Relaxed structures from a DFT study of gaseous Sn(OtBu); name: (tert-butoxo)tin

They can include metastable forms and fragments. An ion may have rearranged or come apart. Learned potentials proposed many of the starting structures.

The neutral form of Sn(OtBu) (4 C, 9 H, 1 O and 1 Sn atoms, doublet), relaxed in ωB97X-D3(BJ):
15
pbc="F F F"
Sn -1.812 1.5 -2.156
C 0.196 -1.093 -0.917
C 0.034 0.184 -0.087
C 1.348 0.534 0.617
C -1.094 0.018 0.937
O -0.267 1.281 -0.954
H 0.473 -1.951 -0.284
H 0.982 -0.952 -1.677
H -0.749 -1.339 -1.431
H 1.233 1.468 1.188
H 1.653 -0.267 1.31
H 2.147 0.682 -0.125
H -1.231 0.953 1.503
H -0.873 -0.793 1.649
H -2.041 -0.226 0.427

The cation of Sn(OtBu) (4 C, 9 H, 1 O and 1 Sn atoms, charge +1, singlet), relaxed in ωB97X-D3(BJ):
15
pbc="F F F"
Sn 2.324 0.71 2.408
C 0.035 1.218 -0.874
C 0.067 0.022 0.07
C -1.26 -0.179 0.792
C 0.545 -1.248 -0.624
O 1.064 0.333 1.107
H -0.7 1.037 -1.672
H 1.018 1.375 -1.343
H -0.262 2.133 -0.339
H -1.196 -1.014 1.506
H -2.046 -0.416 0.059
H -1.558 0.735 1.328
H 1.528 -1.093 -1.093
H 0.61 -2.084 0.089
H -0.169 -1.528 -1.413

The anion of Sn(OtBu) (4 C, 9 H, 1 O and 1 Sn atoms, charge -1, triplet), relaxed in ωB97X-D3(BJ):
15
pbc="F F F"
Sn -1.317 -1.685 2.48
C 1.048 0.45 0.873
C -0.036 -0.23 0.015
C -1.228 0.73 -0.159
C 0.55 -0.563 -1.369
O -0.446 -1.434 0.594
H 1.412 1.387 0.414
H 0.643 0.678 1.872
H 1.899 -0.237 1.005
H -0.932 1.675 -0.648
H -1.666 0.961 0.826
H -2.009 0.243 -0.766
H -0.217 -1.061 -1.984
H 0.902 0.341 -1.9
H 1.397 -1.259 -1.253
